Relaxed crystal structures

LaCu16Hg7AlSi7Te32 (P-42m), relaxed in HSEsol:
{"group": "P-42m", "cell": {"a": 12.215, "c": 11.963}, "sites": [["La", "1a", 0, 0, 0], ["Si", "1d", 0.5, 0.5, 0], ["Si", "2e", 0.5, 0, 0], ["Si", "4n", 0.2493, 0.2493, 0.497], ["Al", "1c", 0, 0, 0.5], ["Hg", "1b", 0.5, 0.5, 0.5], ["Hg", "2f", 0.5, 0, 0.5], ["Hg", "4n", 0.254, 0.254, 1.0012], ["Cu", "8o", 0.9995, 0.2553, 0.2576], ["Cu", "8o", 0.5008, 0.251, 0.2493], ["Te", "4n", 0.1357, 0.1357, 0.1544], ["Te", "4n", 0.3881, 0.3881, 0.133], ["Te", "8o", 0.6142, 0.1147, 0.1331], ["Te", "4n", 0.3615, 0.3615, 0.6328], ["Te", "4n", 0.1295, 0.1295, 0.6263], ["Te", "8o", 0.3689, 0.1367, 0.3707]]}

PbCu16Hg8Si7Te32 (P-42m), relaxed in HSEsol:
{"group": "P-42m", "cell": {"a": 12.241, "c": 11.853}, "sites": [["Pb", "1a", 0, 0, 0], ["Si", "1d", 0.5, 0.5, 0], ["Si", "2e", 0.5, 0, 0], ["Si", "4n", 0.2509, 0.2509, 0.5009], ["Hg", "1c", 0, 0, 0.5], ["Hg", "1b", 0.5, 0.5, 0.5], ["Hg", "2f", 0.5, 0, 0.5], ["Hg", "4n", 0.2524, 0.2524, 1.001], ["Cu", "8o", 0.9995, 0.2547, 0.2554], ["Cu", "8o", 0.5008, 0.2506, 0.2491], ["Te", "4n", 0.1261, 0.1261, 0.1484], ["Te", "4n", 0.3871, 0.3871, 0.1331], ["Te", "8o", 0.6142, 0.1143, 0.1326], ["Te", "4n", 0.3646, 0.3646, 0.6335], ["Te", "4n", 0.1364, 0.1364, 0.6324], ["Te", "8o", 0.3667, 0.1379, 0.3695]]}

Cu16Hg8Si7PoTe32 (P-42m), relaxed in HSEsol:
{"group": "P-42m", "cell": {"a": 12.183, "c": 11.933}, "sites": [["Po", "1a", 0, 0, 0], ["Si", "1d", 0.5, 0.5, 0], ["Si", "2e", 0.5, 0, 0], ["Si", "4n", 0.2518, 0.2518, 0.5001], ["Hg", "1c", 0, 0, 0.5], ["Hg", "1b", 0.5, 0.5, 0.5], ["Hg", "2f", 0.5, 0, 0.5], ["Hg", "4n", 0.25, 0.25, 0.0023], ["Cu", "8o", 0.9977, 0.2573, 0.2587], ["Cu", "8o", 0.5011, 0.2512, 0.2478], ["Te", "4n", 0.13, 0.13, 0.1583], ["Te", "4n", 0.3861, 0.3861, 0.1325], ["Te", "8o", 0.6156, 0.1155, 0.1325], ["Te", "4n", 0.3656, 0.3656, 0.6342], ["Te", "4n", 0.1364, 0.1364, 0.6313], ["Te", "8o", 0.3693, 0.1379, 0.3691]]}

BiCu16Hg7InSi7Te32 (P-42m), relaxed in HSEsol:
{"group": "P-42m", "cell": {"a": 12.256, "c": 11.906}, "sites": [["Bi", "1a", 0, 0, 0], ["Si", "1d", 0.5, 0.5, 0], ["Si", "2e", 0.5, 0, 0], ["Si", "4n", 0.252, 0.252, 0.4974], ["In", "1c", 0, 0, 0.5], ["Hg", "1b", 0.5, 0.5, 0.5], ["Hg", "2f", 0.5, 0, 0.5], ["Hg", "4n", 0.2522, 0.2522, 0.0043], ["Cu", "8o", 0.9994, 0.2565, 0.2556], ["Cu", "8o", 0.5011, 0.2508, 0.2486], ["Te", "4n", 0.1311, 0.1311, 0.1545], ["Te", "4n", 0.3876, 0.3876, 0.1334], ["Te", "8o", 0.6143, 0.115, 0.1319], ["Te", "4n", 0.3635, 0.3635, 0.6334], ["Te", "4n", 0.1366, 0.1366, 0.6321], ["Te", "8o", 0.3682, 0.1378, 0.3696]]}

Cu16Hg8ThSi7Te32 (P-42m), relaxed in HSEsol:
{"group": "P-42m", "cell": {"a": 12.199, "c": 11.945}, "sites": [["Th", "1a", 0, 0, 0], ["Si", "1d", 0.5, 0.5, 0], ["Si", "2e", 0.5, 0, 0], ["Si", "4n", 0.2512, 0.2512, 0.5017], ["Hg", "1c", 0, 0, 0.5], ["Hg", "1b", 0.5, 0.5, 0.5], ["Hg", "2f", 0.5, 0, 0.5], ["Hg", "4n", 0.2555, 0.2555, -0.0043], ["Cu", "8o", 0.9991, 0.2566, 0.2585], ["Cu", "8o", 0.5, 0.2508, 0.2494], ["Te", "4n", 0.1345, 0.1345, 0.1522], ["Te", "4n", 0.3865, 0.3865, 0.133], ["Te", "8o", 0.6141, 0.1145, 0.1345], ["Te", "4n", 0.3658, 0.3658, 0.6345], ["Te", "4n", 0.1356, 0.1356, 0.6329], ["Te", "8o", 0.3686, 0.1377, 0.3711]]}

BiCu16Hg8Si7Te31I (Cm), relaxed in HSEsol:
{"group": "Cm", "cell": {"a": 17.276, "b": 17.183, "c": 11.945, "beta": 89.45}, "sites": [["Bi", "2a", 1.0117, 0, 1.0062], ["Si", "2a", 0.5026, 0, 0.0022], ["Si", "4b", 0.2491, 0.2502, 0.0011], ["Si", "2a", 0.2519, 0, 0.5038], ["Si", "2a", 0.7472, 0, 0.4976], ["Si", "4b", 0.0004, 0.2507, 0.4985], ["Hg", "2a", 0.0004, 0, 0.5004], ["Hg", "2a", 0.4996, 0, 0.5002], ["Hg", "4b", 0.2509, 0.2546, 0.5069], ["Hg", "2a", 0.2725, 0, 0.9801], ["Hg", "2a", 0.7494, 0, -0.004], ["Hg", "4b", -0.0003, 0.2474, 0.9955], ["Cu", "4b", 0.132, 0.1338, 0.2692], ["Cu", "4b", 0.8738, 0.1265, 0.2523], ["Cu", "4b", 0.1232, 0.1267, 0.7454], ["Cu", "4b", 0.8675, 0.1259, 0.7406], ["Cu", "4b", 0.3766, 0.1258, 0.2506], ["Cu", "4b", 0.6255, 0.1259, 0.2477], ["Cu", "4b", 0.1224, 0.3758, 0.7512], ["Cu", "4b", 0.8751, 0.3756, 0.7524], ["I", "2a", 0.1581, 0, 0.1678], ["Te", "2a", 0.8731, 0, 0.1415], ["Te", "4b", -0.0065, 0.1232, 0.8476], ["Te", "2a", 0.389, 0, 0.136], ["Te", "2a", 0.6159, 0, 0.133], ["Te", "4b", -0.0014, 0.3858, 0.8694], ["Te", "4b", 0.3642, 0.2498, 0.1318], ["Te", "4b", 0.6328, 0.2516, 0.1322], ["Te", "4b", 0.247, 0.3644, 0.8655], ["Te", "4b", 0.7472, 0.3631, 0.8634], ["Te", "2a", 0.3655, 0, 0.6361], ["Te", "2a", 0.6333, 0, 0.6331], ["Te", "4b", 0.001, 0.3653, 0.3655], ["Te", "2a", 0.1346, 0, 0.6329], ["Te", "2a", 0.8617, 0, 0.6284], ["Te", "4b", -0.0002, 0.1351, 0.3659], ["Te", "4b", 0.2569, 0.119, 0.3788], ["Te", "4b", 0.748, 0.1158, 0.367], ["Te", "4b", 0.1139, 0.2523, 0.6315], ["Te", "4b", 0.8861, 0.2523, 0.6321]]}

BiCu16Hg8Si7Te31I (Cm), relaxed in r2SCAN:
{"group": "Cm", "cell": {"a": 17.484, "b": 17.41, "c": 12.005, "beta": 89.39}, "sites": [["Bi", "2a", 0.0125, 0, 0.0031], ["Si", "2a", 0.5023, 0, 0.0017], ["Si", "4b", 0.2497, 0.2503, 0.0013], ["Si", "2a", 0.2523, 0, 0.5039], ["Si", "2a", 0.7474, 0, 0.4979], ["Si", "4b", 0.0003, 0.251, 0.4982], ["Hg", "2a", 0.0002, 0, 0.5004], ["Hg", "2a", 0.5001, 0, 0.5004], ["Hg", "4b", 0.2509, 0.2551, 0.5056], ["Hg", "2a", 0.2745, 0, 0.9767], ["Hg", "2a", 0.7508, 0, -0.002], ["Hg", "4b", 0.0006, 0.2471, 0.9955], ["Cu", "4b", 0.1321, 0.1348, 0.2708], ["Cu", "4b", 0.874, 0.1265, 0.2523], ["Cu", "4b", 0.1227, 0.1271, 0.7431], ["Cu", "4b", 0.8672, 0.1265, 0.7402], ["Cu", "4b", 0.3767, 0.1258, 0.2504], ["Cu", "4b", 0.6252, 0.1257, 0.2476], ["Cu", "4b", 0.1223, 0.376, 0.7513], ["Cu", "4b", 0.8741, 0.3757, 0.7525], ["I", "2a", 0.1537, 0, 0.1689], ["Te", "2a", 0.8752, 0, 0.1439], ["Te", "4b", -0.0065, 0.1238, 0.8444], ["Te", "2a", 0.3888, 0, 0.1376], ["Te", "2a", 0.6155, 0, 0.1339], ["Te", "4b", -0.0017, 0.386, 0.8677], ["Te", "4b", 0.3644, 0.2498, 0.1337], ["Te", "4b", 0.634, 0.2514, 0.1345], ["Te", "4b", 0.2469, 0.364, 0.8643], ["Te", "4b", 0.7464, 0.3626, 0.8618], ["Te", "2a", 0.3655, 0, 0.6375], ["Te", "2a", 0.634, 0, 0.6352], ["Te", "4b", 0.001, 0.3652, 0.3638], ["Te", "2a", 0.1354, 0, 0.6345], ["Te", "2a", 0.8614, 0, 0.6304], ["Te", "4b", -0.0001, 0.1357, 0.3648], ["Te", "4b", 0.2569, 0.1186, 0.3775], ["Te", "4b", 0.7481, 0.1149, 0.3651], ["Te", "4b", 0.1137, 0.253, 0.632], ["Te", "4b", 0.8859, 0.2527, 0.6328]]}

Cu16Hg8Si7PoTe32 (P-42m), relaxed in r2SCAN:
{"group": "P-42m", "cell": {"a": 12.332, "c": 11.994}, "sites": [["Po", "1a", 0, 0, 0], ["Si", "1d", 0.5, 0.5, 0], ["Si", "2e", 0.5, 0, 0], ["Si", "4n", 0.2521, 0.2521, 0.5003], ["Hg", "1c", 0, 0, 0.5], ["Hg", "1b", 0.5, 0.5, 0.5], ["Hg", "2f", 0.5, 0, 0.5], ["Hg", "4n", 0.2493, 0.2493, 0.0032], ["Cu", "8o", 0.9985, 0.2574, 0.2595], ["Cu", "8o", 0.5014, 0.2511, 0.2476], ["Te", "4n", 0.1294, 0.1294, 0.1612], ["Te", "4n", 0.3863, 0.3863, 0.1338], ["Te", "8o", 0.6154, 0.1148, 0.1341], ["Te", "4n", 0.3655, 0.3655, 0.6361], ["Te", "4n", 0.137, 0.137, 0.6328], ["Te", "8o", 0.3694, 0.1386, 0.3681]]}

Cu3SiTe4 (I-42m), relaxed in HSEsol:
{"group": "I-42m", "cell": {"a": 5.818, "c": 11.801}, "sites": [["Cu", "4d", 0, 0.5, 0.25], ["Cu", "2a", 0, 0, 0], ["Si", "2b", 0, 0, 0.5], ["Te", "8i", 0.2492, 0.2492, 0.3742]]}

Cu16Hg8Si7PoTe32 (Cm), relaxed in HSEsol:
{"group": "Cm", "cell": {"a": 17.333, "b": 17.37, "c": 11.854, "beta": 90.25}, "sites": [["Te", "2a", 0.996, 0, 0.995], ["Si", "2a", 0.5022, 0, -0.0017], ["Si", "4b", 0.2531, 0.2505, -0.0013], ["Si", "2a", 0.2534, 0, 0.4977], ["Si", "2a", 0.7515, 0, 0.4998], ["Si", "4b", 0.0017, 0.2521, 0.4998], ["Hg", "2a", 0.0019, 0, 0.4995], ["Hg", "2a", 0.5026, 0, 0.4992], ["Hg", "4b", 0.2506, 0.2499, 0.4981], ["Hg", "2a", 0.2543, 0, 1.0002], ["Hg", "2a", 0.7511, 0, 0.0052], ["Hg", "4b", 0.0022, 0.2523, 0.9938], ["Cu", "4b", 0.1286, 0.1347, 0.2588], ["Cu", "4b", 0.8751, 0.1299, 0.2572], ["Cu", "4b", 0.1332, 0.127, 0.7408], ["Cu", "4b", 0.8753, 0.1279, 0.7419], ["Cu", "4b", 0.3787, 0.1252, 0.247], ["Cu", "4b", 0.6262, 0.1244, 0.2484], ["Cu", "4b", 0.1292, 0.3764, 0.7507], ["Cu", "4b", 0.8779, 0.3761, 0.7491], ["Po", "2a", 0.1266, 0, 0.1534], ["Te", "2a", 0.8719, 0, 0.1597], ["Te", "4b", 0.0049, 0.1302, 0.8425], ["Te", "2a", 0.3895, 0, 0.1317], ["Te", "2a", 0.6148, 0, 0.1324], ["Te", "4b", 0.0032, 0.3876, 0.8646], ["Te", "4b", 0.368, 0.25, 0.1309], ["Te", "4b", 0.6382, 0.2479, 0.1296], ["Te", "4b", 0.2542, 0.3653, 0.8676], ["Te", "4b", 0.7537, 0.364, 0.8666], ["Te", "2a", 0.367, 0, 0.6314], ["Te", "2a", 0.6383, 0, 0.6325], ["Te", "4b", 0.0025, 0.3649, 0.3659], ["Te", "2a", 0.1398, 0, 0.6296], ["Te", "2a", 0.866, 0, 0.6317], ["Te", "4b", 0.002, 0.1376, 0.3693], ["Te", "4b", 0.255, 0.114, 0.3661], ["Te", "4b", 0.7495, 0.1143, 0.3688], ["Te", "4b", 0.1166, 0.2531, 0.631], ["Te", "4b", 0.8869, 0.2533, 0.629]]}
